Relaxed crystal structures

Rh2CrSn (I4/mmm), relaxed in OFR2:
{"group": "I4/mmm", "cell": {"a": 4.051, "c": 7.23}, "sites": [["Rh", "4d", 0, 0.5, 0.25], ["Cr", "2a", 0, 0, 0], ["Sn", "2b", 0, 0, 0.5]]}

Fe3B2 (P4/mbm), no spin, relaxed in r2SCAN:
{"group": "P4/mbm", "cell": {"a": 5.133, "c": 3.085}, "sites": [["Fe", "2a", 0, 0, 0], ["Fe", "4h", 0.1699, 0.6699, 0.5], ["B", "4g", 0.3763, 0.8763, 0]]}

U3Co2Ge7 (Cmmm), relaxed in r2SCAN:
{"group": "Cmmm", "cell": {"a": 4.115, "b": 25.443, "c": 4.163}, "sites": [["U", "2a", 0, 0, 0], ["U", "4j", 0, 0.3165, 0.5], ["Co", "4i", 0, 0.129, 0], ["Ge", "2c", 0.5, 0, 0.5], ["Ge", "4i", 0, 0.2196, 0], ["Ge", "4i", 0, 0.4125, 0], ["Ge", "4j", 0, 0.0883, 0.5]]}
